Relaxed surfaces of K2Sn2O3 (I213)

Miller indices refer to the conventional cell with roughly a = 8.4 Å. A slab's termination, or an adsorbate's site, needn't be the most stable one. Unless it was free, the lattice is the bulk crystal's, which may come from another functional.

A (201) slab (24 K, 36 O and 24 Sn atoms), relaxed in r2SCAN:
84
Lattice="8.363 0 0 0 18.7003 0 0 0 26.8494" pbc="T T F"
K 6.822 1.49 7.772
K 5.728 10.583 7.946
Sn 0.405 17.093 8.013
Sn 2.42 9.335 8.287
O 8.318 15.271 8.309
O 1.9 7.376 8.712
O 0.01 3.058 8.929
Sn 8.252 7.601 8.893
Sn 4.119 17.511 8.924
O 4.299 12.524 9.006
O 2.183 17.057 9.006
K 2.175 14.152 9.31
K 6.276 14.195 9.399
O 0.542 9.545 9.527
K 1.913 4.819 9.625
K 6.438 4.609 9.847
O 3.82 9.55 9.754
O 6.31 1.687 10.533
O 4.536 16.391 10.536
Sn 0.027 2.071 10.629
O 6.35 10.991 10.554
Sn 4.258 11.417 10.632
O 8.137 6.629 10.697
Sn 8.362 11.226 10.671
Sn 4.291 1.748 10.763
O 4.088 3.717 11.268
K 2.089 8.332 11.504
K 6.17 8.532 11.531
K 2.161 17.778 11.72
O 8.23 3.753 11.847
K 6.412 17.919 11.817
Sn 4.255 15.167 12.229
O 2.217 14.962 12.287
Sn 0.159 15.029 12.427
Sn 4.13 5.449 12.453
Sn 0.044 5.667 12.514
O 0.185 10.333 12.535
O 2.106 5.693 12.551
O 4.166 0.999 12.666
O 0.114 16.897 13.32
K 6.277 2.722 13.427
K 2.144 2.912 13.416
K 6.326 12.049 13.433
K 2.096 12.238 13.423
O 4.295 16.764 13.529
O 8.347 13.961 14.183
O 4.367 4.628 14.314
Sn 4.226 9.293 14.335
O 6.287 9.268 14.298
Sn 8.312 9.512 14.396
Sn 4.341 18.631 14.423
O 6.399 -0.002 14.563
Sn 0.073 18.493 14.621
O 4.049 11.208 15.002
K 2.231 15.741 15.032
K 6.343 15.883 15.129
K 1.988 6.428 15.318
K 6.271 6.628 15.345
O 8.269 11.243 15.581
Sn 0.11 13.213 16.086
Sn 0.077 3.543 16.217
Sn 4.18 3.734 16.178
O 3.956 8.331 16.152
Sn 4.209 12.89 16.22
O 2.169 3.969 16.295
O 2.129 13.273 16.316
O 0.354 17.27 16.313
K 2.256 10.352 17.002
O 8.001 5.411 17.095
K 6.095 10.141 17.224
O 4.724 5.415 17.322
K 2.095 0.765 17.45
K 6.356 0.808 17.539
O 0.118 2.436 17.844
O 6.364 16.603 17.844
O 4.191 11.902 17.92
Sn 8.3 16.149 17.926
Sn 4.071 7.359 17.956
O 6.082 7.584 18.137
O 4.136 18.39 18.54
Sn 6.602 5.625 18.563
Sn 4.587 16.568 18.836
K 1.546 4.378 18.903
K 2.64 13.471 19.077
